Relaxed structures from a DFT study of interstitial H at the Σ11 (113)[1-10] symmetric tilt grain boundary in fluorite CoSi2

They can include metastable forms and reference structures, such as a clean host or a free molecule. Learned potentials proposed many of the starting structures, and made any amorphous part.

A slab (Co60HSi120, net moment 1.2 μB), relaxed in r2SCAN with the first 26 atoms held:
181
Lattice="9.3966 6.233 0 -5.638 6.233 0 0 0 36.9" pbc="T T F"
Si 1.898 6.158 16.86
Si 3.777 12.391 16.86
Si -1.894 6.297 16.988
Si 5.623 6.297 16.988
Co -0.006 2.196 17.152
Co 1.874 8.429 17.152
Si -3.769 4.502 17.34
Si 3.748 4.502 17.34
Si -0.004 4.662 17.339
Si 1.875 10.895 17.339
Co -3.834 6.801 18.39
Co 3.683 6.801 18.39
Co 0.057 6.857 18.439
Co 7.574 6.857 18.439
Si -1.757 2.994 18.504
Si 1.75 2.966 18.503
Si 0.123 9.226 18.504
Si 3.63 9.199 18.503
Si -3.775 4.689 19.567
Si 3.742 4.689 19.567
Si 0.009 4.753 19.599
Si 1.889 10.986 19.599
Si -1.894 6.41 19.857
Si 5.624 6.41 19.857
Si 0.006 0.122 19.954
Si 1.886 6.355 19.954
H 1.555 8.994 5.122
Si 2.01 9.594 6.424
Si -0.049 3.256 6.506
Co 0.022 5.528 6.847
Co 7.616 5.575 6.881
Si 1.743 1.728 7.276
Si 0.038 7.777 7.305
Si 7.642 7.889 7.269
Si 3.709 7.975 7.273
Si 1.92 6.139 7.941
Si 5.735 6.13 7.947
Si -1.822 6.111 7.978
Si -5.564 6.219 7.976
Co -1.919 8.363 8.267
Co 5.628 8.376 8.282
Co 1.848 8.426 8.426
Co 0.005 2.223 8.651
Si -3.763 4.388 8.73
Si 3.74 4.384 8.677
Si 0.024 4.457 8.795
Si 1.885 10.681 8.798
Si -1.955 2.725 9.614
Si 1.945 2.751 9.641
Si -0.051 8.955 9.579
Si 3.767 8.955 9.601
Co -1.909 5.005 9.943
Co 5.593 4.999 9.9
Co 3.787 11.218 9.942
Co 1.924 5.022 9.96
Si -1.888 7.277 10.344
Si 5.623 7.271 10.339
Si 1.87 7.277 10.393
Si -0.008 0.973 10.476
Si -0.001 5.584 11.127
Si 7.496 5.567 11.122
Si -3.754 5.568 11.178
Si 3.771 5.573 11.177
Co 1.899 1.59 11.622
Co -0.023 7.83 11.591
Co 3.765 7.827 11.598
Co 7.48 7.811 11.613
Si -1.896 3.866 11.973
Si 1.896 3.88 11.973
Si 5.625 3.877 11.952
Si 3.762 10.107 11.964
Si -0.011 2.161 12.8
Si -1.874 8.396 12.828
Si 1.869 8.395 12.788
Si 5.624 8.392 12.827
Co -0.003 4.467 13.114
Co 1.871 10.703 13.116
Co -3.766 4.448 13.177
Co 3.764 4.452 13.179
Si -3.766 6.712 13.625
Si 0.002 6.72 13.605
Si 3.749 6.718 13.609
Si 7.516 6.715 13.624
Si -1.876 5.025 14.343
Si 1.869 5.03 14.337
Si 5.641 5.026 14.348
Si 3.742 11.258 14.342
Co -0.006 1.048 14.877
Co -1.878 7.261 14.884
Co 1.874 7.281 14.874
Co 5.633 7.262 14.884
Si 3.764 3.312 15.136
Si -0.011 3.357 15.062
Si 5.639 9.547 15.136
Si 1.869 9.589 15.059
Si 1.947 1.595 16.059
Si -0.08 7.849 16.075
Si 3.824 7.828 16.058
Si 7.434 7.851 16.075
Co -1.856 3.93 16.398
Co 1.846 3.881 16.379
Co 5.661 3.929 16.401
Co 3.724 10.112 16.383
Co 1.869 4.016 20.518
Co -1.876 4.078 20.499
Co 5.641 4.079 20.499
Co 3.748 10.249 20.518
Si 1.878 1.738 20.76
Si -0.006 8 20.758
Si 3.758 7.971 20.759
Si 7.511 7.999 20.758
Si -0.013 3.453 21.745
Si 3.764 3.459 21.744
Si 1.867 9.687 21.746
Si 5.644 9.692 21.745
Co -0.004 1.18 21.95
Co -1.882 7.415 21.93
Co 1.876 7.413 21.95
Co 5.636 7.415 21.93
Si -1.888 5.171 22.521
Si 1.877 5.164 22.509
Si 5.63 5.171 22.52
Si 3.756 11.397 22.509
Si -3.757 6.849 23.203
Si 3.76 6.849 23.203
Si -0.007 6.862 23.221
Si 7.511 6.861 23.221
Co -3.765 4.593 23.724
Co -0.001 4.602 23.704
Co 3.752 4.593 23.724
Co 1.878 10.835 23.704
Si -0.01 2.302 24.013
Si -1.891 8.521 24.03
Si 1.869 8.535 24.013
Si 5.626 8.521 24.03
Si -1.874 4.028 24.89
Si 1.869 4.01 24.887
Si 5.643 4.028 24.89
Si 3.748 10.243 24.887
Co 1.843 1.705 25.224
Co 3.723 7.938 25.224
Co 0.012 7.976 25.238
Co 7.529 7.976 25.238
Si -3.77 5.705 25.711
Si 0.033 5.729 25.675
Si 3.747 5.705 25.711
Si 7.55 5.729 25.675
Si -1.886 7.408 26.418
Si 5.631 7.408 26.418
Si -0.024 1.167 26.505
Si 1.855 7.4 26.505
Co 1.841 5.126 26.946
Co -1.815 5.177 26.904
Co 5.702 5.177 26.904
Co 3.721 11.359 26.947
Si 1.808 2.824 27.176
Si -1.876 2.875 27.232
Si 0.003 9.108 27.232
Si 3.688 9.057 27.176
Si -3.681 4.613 28.012
Si 3.836 4.613 28.012
Si -0.068 4.551 28.167
Si 1.812 10.784 28.167
Co -1.944 8.599 28.337
Co 5.573 8.599 28.337
Co -0.043 2.299 28.575
Co 1.837 8.532 28.575
Si 0.01 0.061 28.933
Si -1.862 6.331 28.938
Si 1.889 6.294 28.933
Si 5.655 6.331 28.938
Co 1.912 3.968 29.229
Co 3.792 10.201 29.23
Si 1.911 1.695 29.65
Si -0.124 8.047 29.569
Si 7.393 8.047 29.569
Si 3.79 7.928 29.65
Co -3.762 5.688 29.964
Co 3.755 5.688 29.964
Si 3.922 3.505 30.415
Si 5.802 9.738 30.415

A slab (Co60HSi120, net moment 1.2 μB), relaxed in r2SCAN with the first 26 atoms held:
181
Lattice="9.3966 6.233 0 -5.638 6.233 0 0 0 36.9" pbc="T T F"
Si 1.898 6.158 16.86
Si 3.777 12.391 16.86
Si -1.894 6.297 16.988
Si 5.623 6.297 16.988
Co -0.006 2.196 17.152
Co 1.874 8.429 17.152
Si -3.769 4.502 17.34
Si 3.748 4.502 17.34
Si -0.004 4.662 17.339
Si 1.875 10.895 17.339
Co -3.834 6.801 18.39
Co 3.683 6.801 18.39
Co 0.057 6.857 18.439
Co 7.574 6.857 18.439
Si -1.757 2.994 18.504
Si 1.75 2.966 18.503
Si 0.123 9.226 18.504
Si 3.63 9.199 18.503
Si -3.775 4.689 19.567
Si 3.742 4.689 19.567
Si 0.009 4.753 19.599
Si 1.889 10.986 19.599
Si -1.894 6.41 19.857
Si 5.624 6.41 19.857
Si 0.006 0.122 19.954
Si 1.886 6.355 19.954
Si -0.008 3.28 6.505
Si 1.85 9.532 6.471
Co 0.066 5.577 6.822
Co 7.574 5.586 6.848
H -1.191 8.941 6.88
Si 0.134 7.869 7.144
Si 7.647 7.902 7.246
Si 3.636 8.002 7.249
Si 1.733 1.733 7.267
Si 5.747 6.148 7.975
Si -5.596 6.231 7.988
Si -1.753 6.178 7.956
Si 1.942 6.175 7.966
Co -1.883 8.448 8.205
Co 5.599 8.372 8.247
Co 1.849 8.427 8.565
Co -0.001 2.233 8.657
Si -3.791 4.381 8.708
Si 3.715 4.441 8.746
Si 0.034 4.478 8.763
Si 1.905 10.677 8.769
Si -1.978 2.733 9.588
Si 1.969 2.739 9.613
Si -0.059 8.952 9.603
Si 3.786 8.957 9.62
Co -1.925 5.026 9.875
Co 5.596 5.002 9.897
Co 1.897 5.007 9.979
Co 3.789 11.221 9.953
Si -1.888 7.294 10.325
Si 5.62 7.278 10.333
Si 1.867 7.243 10.449
Si -0.005 0.97 10.472
Si -0.029 5.575 11.128
Si 7.496 5.569 11.118
Si -3.751 5.57 11.168
Si 3.766 5.57 11.183
Co 1.903 1.592 11.609
Co -0.041 7.821 11.606
Co 3.778 7.82 11.616
Co 7.481 7.823 11.595
Si -1.894 3.882 11.941
Si 1.89 3.875 11.979
Si 5.621 3.875 11.954
Si 3.766 10.106 11.969
Si -0.011 2.161 12.794
Si -1.883 8.397 12.838
Si 1.866 8.393 12.793
Si 5.634 8.396 12.83
Co -0.012 4.464 13.114
Co 1.869 10.701 13.112
Co -3.757 4.453 13.17
Co 3.761 4.452 13.183
Si -3.767 6.715 13.619
Si -0.001 6.715 13.616
Si 3.75 6.714 13.623
Si 7.517 6.717 13.612
Si -1.877 5.023 14.344
Si 1.864 5.026 14.339
Si 3.746 11.258 14.337
Si 5.643 5.025 14.35
Co -0.006 1.047 14.874
Co -1.882 7.26 14.886
Co 1.872 7.281 14.875
Co 5.638 7.263 14.884
Si 3.763 3.314 15.138
Si -0.011 3.355 15.06
Si 5.642 9.549 15.133
Si 1.869 9.59 15.059
Si 1.944 1.594 16.058
Si -0.082 7.849 16.075
Si 3.824 7.829 16.055
Si 7.436 7.851 16.074
Co -1.856 3.93 16.399
Co 1.845 3.88 16.381
Co 5.661 3.928 16.401
Co 3.725 10.113 16.38
Co 1.869 4.016 20.517
Co -1.876 4.078 20.499
Co 5.641 4.079 20.499
Co 3.749 10.249 20.517
Si 1.879 1.738 20.76
Si -0.005 8 20.758
Si 3.758 7.971 20.759
Si 7.512 8 20.758
Si -0.013 3.453 21.746
Si 3.764 3.459 21.745
Si 1.867 9.687 21.746
Si 5.644 9.692 21.745
Co -0.003 1.18 21.95
Co -1.881 7.415 21.93
Co 1.876 7.413 21.95
Co 5.636 7.415 21.931
Si -1.887 5.171 22.52
Si 1.877 5.164 22.509
Si 5.63 5.171 22.52
Si 3.757 11.397 22.509
Si -3.757 6.849 23.203
Si 3.76 6.849 23.203
Si -0.006 6.862 23.221
Si 7.511 6.861 23.221
Co -3.765 4.593 23.724
Co -0.001 4.602 23.704
Co 3.753 4.593 23.724
Co 1.878 10.835 23.704
Si -0.01 2.302 24.013
Si -1.891 8.521 24.03
Si 1.87 8.535 24.013
Si 5.626 8.521 24.03
Si -1.874 4.028 24.89
Si 1.869 4.01 24.887
Si 5.643 4.028 24.89
Si 3.748 10.243 24.887
Co 1.844 1.705 25.225
Co 3.723 7.938 25.225
Co 0.012 7.976 25.238
Co 7.53 7.976 25.238
Si -3.77 5.705 25.711
Si 0.033 5.729 25.675
Si 3.747 5.705 25.711
Si 7.55 5.729 25.675
Si -1.885 7.408 26.418
Si 5.632 7.408 26.418
Si -0.024 1.167 26.505
Si 1.856 7.4 26.505
Co 1.842 5.126 26.946
Co -1.815 5.177 26.904
Co 5.703 5.177 26.904
Co 3.721 11.359 26.947
Si 1.809 2.824 27.175
Si -1.875 2.875 27.232
Si 0.004 9.108 27.232
Si 3.688 9.057 27.176
Si -3.681 4.613 28.012
Si 3.836 4.613 28.012
Si -0.067 4.551 28.167
Si 1.812 10.784 28.167
Co -1.944 8.6 28.337
Co 5.573 8.599 28.337
Co -0.042 2.299 28.576
Co 1.837 8.532 28.576
Si 0.012 0.061 28.933
Si -1.861 6.332 28.938
Si 1.891 6.293 28.933
Si 5.656 6.331 28.938
Co 1.913 3.968 29.229
Co 3.792 10.2 29.23
Si -0.124 8.048 29.569
Si 7.393 8.048 29.569
Si 1.912 1.695 29.651
Si 3.791 7.928 29.65
Co -3.76 5.688 29.964
Co 3.757 5.687 29.964
Si 3.922 3.505 30.416
Si 5.802 9.739 30.415

A slab (Co60HSi120, net moment 0.7 μB), relaxed in r2SCAN with the first 26 atoms held:
181
Lattice="9.3966 6.233 0 -5.638 6.233 0 0 0 36.9" pbc="T T F"
Si 1.898 6.158 16.86
Si 3.777 12.391 16.86
Si -1.894 6.297 16.988
Si 5.623 6.297 16.988
Co -0.006 2.196 17.152
Co 1.874 8.429 17.152
Si -3.769 4.502 17.34
Si 3.748 4.502 17.34
Si -0.004 4.662 17.339
Si 1.875 10.895 17.339
Co -3.834 6.801 18.39
Co 3.683 6.801 18.39
Co 0.057 6.857 18.439
Co 7.574 6.857 18.439
Si -1.757 2.994 18.504
Si 1.75 2.966 18.503
Si 0.123 9.226 18.504
Si 3.63 9.199 18.503
Si -3.775 4.689 19.567
Si 3.742 4.689 19.567
Si 0.009 4.753 19.599
Si 1.889 10.986 19.599
Si -1.894 6.41 19.857
Si 5.624 6.41 19.857
Si 0.006 0.122 19.954
Si 1.886 6.355 19.954
Si -0.045 3.308 6.503
Si 1.834 9.541 6.502
Co 0.043 5.592 6.836
Co 7.56 5.592 6.836
Si 0.107 7.9 7.226
Si 7.625 7.9 7.226
Si 1.733 1.738 7.258
Si 3.613 7.971 7.258
Si -1.783 6.137 7.972
Si 5.734 6.137 7.973
Si -5.604 6.227 7.971
Si 1.913 6.227 7.971
Co -1.922 8.365 8.243
Co 5.595 8.365 8.243
Co -0.018 2.237 8.615
Co 1.861 8.47 8.614
Si -3.781 4.382 8.699
Si 3.736 4.382 8.698
Si 0.026 4.477 8.771
Si 1.905 10.71 8.771
Si -1.976 2.723 9.588
Si 1.93 2.734 9.623
Si -0.096 8.956 9.588
Si 3.809 8.967 9.623
Co -1.923 5.003 9.905
Co 1.917 5.004 9.946
Co 5.594 5.003 9.905
Co 3.797 11.236 9.946
Si -1.897 7.276 10.334
Si 5.621 7.275 10.334
Si -0.006 0.995 10.457
Si 1.873 7.229 10.457
Si -0.017 5.571 11.12
Si 7.501 5.571 11.12
Si -3.75 5.572 11.176
Si 3.767 5.572 11.176
Co 1.9 1.593 11.616
Co -0.039 7.819 11.598
Co 3.779 7.826 11.616
Co 7.478 7.819 11.598
Si -1.896 3.874 11.955
Si 1.89 3.88 11.966
Si 5.621 3.874 11.955
Si 3.769 10.113 11.966
Si -0.014 2.16 12.794
Si -1.883 8.397 12.834
Si 1.866 8.393 12.794
Si 5.634 8.397 12.834
Co -0.008 4.467 13.11
Co 1.871 10.7 13.11
Co -3.758 4.452 13.177
Co 3.759 4.452 13.177
Si -3.767 6.714 13.621
Si 0 6.715 13.613
Si 3.75 6.714 13.621
Si 7.517 6.715 13.613
Si -1.875 5.024 14.346
Si 1.865 5.026 14.338
Si 5.642 5.024 14.346
Si 3.744 11.259 14.338
Co -0.007 1.048 14.874
Co -1.88 7.261 14.885
Co 1.872 7.281 14.874
Co 5.637 7.261 14.885
Si 3.762 3.315 15.136
Si -0.011 3.357 15.059
Si 5.642 9.548 15.136
Si 1.869 9.59 15.059
Si 1.946 1.595 16.057
Si 3.825 7.828 16.057
Si -0.081 7.85 16.075
Si 7.436 7.85 16.075
Co -1.856 3.929 16.399
Co 1.845 3.88 16.38
Co 5.661 3.929 16.399
Co 3.724 10.113 16.38
Co 1.869 4.016 20.518
Co -1.877 4.079 20.5
Co 5.641 4.078 20.498
Co 3.748 10.249 20.518
Si 1.878 1.739 20.762
Si -0.006 7.999 20.757
Si 3.757 7.971 20.759
Si 7.511 8 20.758
Si -0.013 3.454 21.747
Si 3.765 3.458 21.745
Si 1.866 9.687 21.746
Si 5.643 9.692 21.745
Co -0.004 1.18 21.949
Co -1.881 7.414 21.93
Co 5.634 7.414 21.929
Co 1.875 7.413 21.951
Si -1.886 5.17 22.523
Si 1.878 5.163 22.51
Si 5.63 5.17 22.52
Si 3.755 11.396 22.511
Si -3.756 6.847 23.201
Si 3.76 6.847 23.202
Si -0.007 6.862 23.223
Si 7.509 6.861 23.218
Co -3.765 4.593 23.726
Co 0.002 4.603 23.706
Co 3.753 4.591 23.724
Co 1.876 10.833 23.705
Si -0.011 2.303 24.013
Si -1.89 8.52 24.032
Si 1.866 8.534 24.014
Si 5.622 8.521 24.028
Si -1.872 4.033 24.893
Si 1.87 4.005 24.888
Si 5.642 4.025 24.893
Si 3.747 10.239 24.886
Co 1.844 1.702 25.22
Co 3.719 7.934 25.223
Co 0.011 7.973 25.246
Co 7.525 7.978 25.232
Si -3.77 5.706 25.713
Si 0.039 5.723 25.681
Si 3.753 5.702 25.712
Si 7.55 5.73 25.673
Si -1.892 7.42 26.428
Si 5.63 7.407 26.412
Si -0.028 1.16 26.491
Si 1.854 7.391 26.505
Co -1.812 5.191 26.911
Co 5.707 5.178 26.908
Co 3.72 11.352 26.945
Co 1.854 5.106 26.959
Si 1.793 2.814 27.179
Si -1.885 2.88 27.223
Si -0.001 9.107 27.24
Si 3.672 9.053 27.177
Si -3.678 4.617 28.017
Si 3.844 4.632 28.025
Si -0.06 4.531 28.133
Si 1.811 10.771 28.163
Co 5.563 8.608 28.322
Co -1.961 8.633 28.352
Co -0.055 2.285 28.546
Co 1.822 8.514 28.585
Si 0.007 0.06 28.933
Si -1.861 6.335 28.945
Si 1.924 6.287 28.912
Si 5.668 6.343 28.942
Co 3.788 10.209 29.234
Co 1.872 3.987 29.315
Si 1.886 1.688 29.615
Si 3.802 7.941 29.645
Si -0.137 8.009 29.571
Si 7.385 8.054 29.557
Co -3.764 5.693 29.969
Co 3.777 5.705 29.976
Si 3.969 3.526 30.396
Si 5.804 9.74 30.415
H 1.231 4.207 30.618

A slab (Co60HSi120), relaxed in r2SCAN with the first 26 atoms held:
181
Lattice="9.3966 6.233 0 -5.638 6.233 0 0 0 36.9" pbc="T T F"
Si 1.898 6.158 16.86
Si 3.777 12.391 16.86
Si -1.894 6.297 16.988
Si 5.623 6.297 16.988
Co -0.006 2.196 17.152
Co 1.874 8.429 17.152
Si -3.769 4.502 17.34
Si 3.748 4.502 17.34
Si -0.004 4.662 17.339
Si 1.875 10.895 17.339
Co -3.834 6.801 18.39
Co 3.683 6.801 18.39
Co 0.057 6.857 18.439
Co 7.574 6.857 18.439
Si -1.757 2.994 18.504
Si 1.75 2.966 18.503
Si 0.123 9.226 18.504
Si 3.63 9.199 18.503
Si -3.775 4.689 19.567
Si 3.742 4.689 19.567
Si 0.009 4.753 19.599
Si 1.889 10.986 19.599
Si -1.894 6.41 19.857
Si 5.624 6.41 19.857
Si 0.006 0.122 19.954
Si 1.886 6.355 19.954
H -1.61 5.455 6.448
Si 0.092 3.248 6.498
Si 1.813 9.511 6.495
Co -0.004 5.532 6.824
Co 7.559 5.545 6.85
Si 0.072 7.856 7.249
Si 7.644 7.865 7.211
Si 1.79 1.655 7.289
Si 3.638 7.95 7.251
Si 1.918 6.119 7.9
Si -1.831 6.163 7.927
Si 5.741 6.119 7.977
Si 3.786 12.426 7.982
Co 5.613 8.356 8.228
Co -1.905 8.381 8.293
Co 0.003 2.21 8.587
Co 1.872 8.388 8.564
Si -3.785 4.367 8.707
Si 3.725 4.404 8.724
Si 0.022 4.459 8.787
Si 1.898 10.644 8.787
Si -1.951 2.72 9.568
Si 1.924 2.743 9.63
Si -0.056 8.95 9.593
Si 3.797 8.947 9.613
Co -1.934 5.021 9.863
Co 5.6 5 9.915
Co 1.896 5.013 9.973
Co 3.794 11.216 9.952
Si 5.628 7.275 10.327
Si -1.891 7.285 10.364
Si -0.008 0.988 10.452
Si 1.876 7.235 10.463
Si -0.034 5.575 11.116
Si 7.504 5.57 11.12
Si -3.752 5.571 11.17
Si 3.765 5.567 11.173
Co 1.893 1.592 11.622
Co -0.033 7.822 11.612
Co 3.788 7.822 11.618
Co 7.481 7.825 11.59
Si -1.898 3.884 11.931
Si 1.885 3.88 11.974
Si 5.623 3.874 11.961
Si 3.769 10.105 11.969
Si -0.018 2.162 12.793
Si -1.884 8.397 12.832
Si 1.874 8.391 12.793
Si 5.641 8.396 12.832
Co -0.017 4.468 13.109
Co 1.874 10.699 13.113
Co -3.757 4.453 13.172
Co 3.759 4.45 13.181
Si -3.769 6.713 13.623
Si 0 6.716 13.619
Si 3.753 6.712 13.621
Si 7.517 6.718 13.606
Si -1.878 5.025 14.344
Si 1.861 5.025 14.337
Si 5.644 5.025 14.346
Si 3.746 11.259 14.338
Co -0.008 1.048 14.875
Co -1.881 7.261 14.886
Co 1.875 7.28 14.876
Co 5.639 7.261 14.886
Si 3.762 3.314 15.137
Si -0.012 3.357 15.057
Si 5.642 9.548 15.133
Si 1.87 9.59 15.06
Si 1.944 1.595 16.057
Si 3.826 7.828 16.058
Si -0.081 7.85 16.075
Si 7.437 7.851 16.073
Co -1.856 3.93 16.399
Co 1.844 3.88 16.38
Co 5.661 3.929 16.4
Co 3.725 10.113 16.381
Co 1.869 4.016 20.518
Co -1.877 4.078 20.499
Co 5.641 4.078 20.499
Co 3.749 10.249 20.517
Si 1.878 1.738 20.76
Si -0.006 8 20.758
Si 3.758 7.971 20.759
Si 7.511 8 20.758
Si -0.013 3.453 21.746
Si 3.764 3.459 21.745
Si 1.867 9.686 21.745
Si 5.643 9.693 21.745
Co -0.004 1.18 21.95
Co -1.881 7.415 21.93
Co 1.876 7.413 21.95
Co 5.636 7.415 21.93
Si -1.888 5.171 22.521
Si 1.877 5.164 22.51
Si 5.63 5.171 22.521
Si 3.756 11.397 22.51
Si -3.757 6.849 23.204
Si 3.76 6.849 23.204
Si -0.007 6.861 23.221
Si 7.511 6.861 23.221
Co -3.765 4.594 23.724
Co -0.001 4.601 23.704
Co 3.752 4.594 23.724
Co 1.878 10.834 23.704
Si -0.01 2.302 24.013
Si -1.891 8.521 24.03
Si 1.87 8.535 24.013
Si 5.626 8.521 24.03
Si -1.874 4.028 24.89
Si 1.869 4.01 24.887
Si 5.643 4.028 24.89
Si 3.748 10.243 24.887
Co 1.844 1.705 25.225
Co 3.723 7.938 25.225
Co 0.012 7.976 25.238
Co 7.529 7.976 25.238
Si -3.77 5.705 25.712
Si 0.033 5.728 25.675
Si 3.747 5.705 25.711
Si 7.55 5.728 25.675
Si -1.886 7.408 26.418
Si 5.631 7.408 26.418
Si -0.024 1.166 26.505
Si 1.855 7.4 26.505
Co 1.842 5.126 26.945
Co -1.815 5.177 26.904
Co 5.702 5.177 26.904
Co 3.721 11.359 26.945
Si 1.808 2.824 27.177
Si -1.876 2.875 27.232
Si 0.004 9.108 27.232
Si 3.687 9.057 27.177
Si -3.681 4.613 28.015
Si 3.836 4.614 28.015
Si -0.068 4.55 28.167
Si 1.812 10.783 28.167
Co -1.944 8.599 28.338
Co 5.573 8.599 28.338
Co -0.043 2.297 28.575
Co 1.836 8.53 28.575
Si 0.012 0.059 28.933
Si -1.862 6.331 28.939
Si 1.891 6.292 28.933
Si 5.655 6.331 28.939
Co 1.913 3.968 29.231
Co 3.792 10.201 29.231
Si -0.124 8.045 29.568
Si 7.394 8.045 29.567
Si 1.912 1.696 29.654
Si 3.791 7.929 29.655
Co -3.761 5.688 29.97
Co 3.757 5.688 29.97
Si 3.923 3.504 30.416
Si 5.802 9.737 30.416

A slab (Co60HSi120), relaxed in r2SCAN with the first 26 atoms held:
181
Lattice="9.3966 6.233 0 -5.638 6.233 0 0 0 36.9" pbc="T T F"
Si 1.898 6.158 16.86
Si 3.777 12.391 16.86
Si -1.894 6.297 16.988
Si 5.623 6.297 16.988
Co -0.006 2.196 17.152
Co 1.874 8.429 17.152
Si -3.769 4.502 17.34
Si 3.748 4.502 17.34
Si -0.004 4.662 17.339
Si 1.875 10.895 17.339
Co -3.834 6.801 18.39
Co 3.683 6.801 18.39
Co 0.057 6.857 18.439
Co 7.574 6.857 18.439
Si -1.757 2.994 18.504
Si 1.75 2.966 18.503
Si 0.123 9.226 18.504
Si 3.63 9.199 18.503
Si -3.775 4.689 19.567
Si 3.742 4.689 19.567
Si 0.009 4.753 19.599
Si 1.889 10.986 19.599
Si -1.894 6.41 19.857
Si 5.624 6.41 19.857
Si 0.006 0.122 19.954
Si 1.886 6.355 19.954
Si -0.019 3.263 6.503
Si 1.822 9.517 6.487
Co 0.065 5.566 6.831
Co 7.563 5.574 6.844
Si 1.698 1.666 7.247
Si 0.145 7.863 7.193
Si 7.632 7.89 7.231
H 3.727 3.543 7.311
Si 3.623 7.99 7.259
Si -5.613 6.219 7.984
Si -1.749 6.184 7.968
Si 1.925 6.212 7.974
Si 5.749 6.154 7.975
Co -1.916 8.418 8.166
Co 5.599 8.372 8.253
Co -0.017 2.224 8.644
Co 1.868 8.439 8.617
Si -3.791 4.383 8.719
Si 3.734 4.432 8.741
Si 0.032 4.462 8.764
Si 1.9 10.681 8.77
Si -1.977 2.732 9.588
Si 1.939 2.727 9.618
Si -0.084 8.955 9.582
Si 3.805 8.963 9.632
Co -1.921 5.026 9.879
Co 1.922 4.99 9.945
Co 5.58 4.999 9.891
Co 3.784 11.227 9.956
Si -1.894 7.29 10.319
Si 5.62 7.276 10.339
Si -0.006 0.98 10.471
Si 1.875 7.22 10.465
Si -0.015 5.57 11.116
Si 7.489 5.571 11.119
Si -3.75 5.569 11.17
Si 3.767 5.581 11.203
Co 1.907 1.592 11.608
Co -0.043 7.822 11.59
Co 3.778 7.826 11.627
Co 7.479 7.824 11.598
Si -1.895 3.883 11.944
Si 1.891 3.876 11.97
Si 5.619 3.876 11.953
Si 3.765 10.112 11.973
Si -0.01 2.161 12.792
Si -1.881 8.395 12.839
Si 1.861 8.396 12.794
Si 5.636 8.399 12.836
Co -0.008 4.468 13.107
Co 1.866 10.703 13.111
Co -3.757 4.453 13.172
Co 3.759 4.451 13.185
Si -3.765 6.715 13.617
Si -0.002 6.717 13.609
Si 3.75 6.715 13.629
Si 7.517 6.717 13.613
Si -1.875 5.024 14.343
Si 1.862 5.026 14.339
Si 3.744 11.259 14.337
Si 5.641 5.025 14.351
Co -0.004 1.049 14.872
Co -1.881 7.259 14.887
Co 1.869 7.281 14.873
Co 5.639 7.262 14.885
Si 3.763 3.312 15.139
Si -0.01 3.358 15.057
Si 5.642 9.55 15.134
Si 1.868 9.591 15.059
Si 1.946 1.595 16.058
Si -0.082 7.849 16.077
Si 3.824 7.83 16.056
Si 7.437 7.851 16.075
Co -1.856 3.93 16.398
Co 1.844 3.879 16.381
Co 5.661 3.928 16.402
Co 3.724 10.113 16.38
Co 1.869 4.016 20.518
Co -1.876 4.079 20.499
Co 5.641 4.079 20.499
Co 3.749 10.249 20.517
Si 1.878 1.738 20.76
Si -0.006 8 20.758
Si 3.758 7.971 20.759
Si 7.512 8 20.758
Si -0.013 3.453 21.745
Si 3.764 3.459 21.745
Si 1.867 9.686 21.745
Si 5.644 9.692 21.745
Co -0.004 1.18 21.95
Co -1.881 7.415 21.93
Co 1.876 7.413 21.95
Co 5.636 7.415 21.93
Si -1.888 5.171 22.52
Si 1.877 5.164 22.509
Si 5.63 5.171 22.52
Si 3.756 11.397 22.509
Si -3.757 6.849 23.203
Si 3.76 6.849 23.204
Si -0.007 6.861 23.22
Si 7.511 6.861 23.221
Co -3.765 4.593 23.724
Co -0.001 4.601 23.704
Co 3.753 4.594 23.724
Co 1.878 10.834 23.704
Si -0.01 2.301 24.013
Si -1.891 8.521 24.03
Si 1.87 8.535 24.013
Si 5.626 8.521 24.03
Si -1.874 4.028 24.89
Si 1.869 4.01 24.886
Si 5.643 4.027 24.89
Si 3.748 10.243 24.886
Co 1.844 1.705 25.225
Co 3.723 7.938 25.225
Co 0.012 7.976 25.238
Co 7.529 7.976 25.238
Si -3.77 5.705 25.711
Si 0.033 5.728 25.675
Si 3.747 5.705 25.711
Si 7.55 5.728 25.675
Si -1.886 7.407 26.418
Si 5.631 7.407 26.418
Si -0.024 1.166 26.505
Si 1.855 7.399 26.505
Co 1.842 5.126 26.945
Co -1.815 5.177 26.904
Co 5.702 5.177 26.904
Co 3.721 11.359 26.945
Si 1.808 2.824 27.177
Si -1.876 2.875 27.232
Si 0.004 9.108 27.232
Si 3.687 9.057 27.177
Si -3.681 4.613 28.015
Si 3.836 4.614 28.015
Si -0.068 4.55 28.167
Si 1.812 10.783 28.167
Co -1.944 8.599 28.337
Co 5.573 8.599 28.337
Co -0.043 2.297 28.575
Co 1.836 8.53 28.575
Si 0.012 0.059 28.933
Si -1.862 6.331 28.939
Si 1.891 6.292 28.933
Si 5.655 6.331 28.939
Co 1.912 3.968 29.231
Co 3.792 10.201 29.231
Si -0.124 8.045 29.567
Si 7.393 8.045 29.567
Si 1.912 1.696 29.654
Si 3.791 7.929 29.654
Co -3.761 5.688 29.97
Co 3.757 5.688 29.97
Si 3.923 3.504 30.416
Si 5.802 9.737 30.416
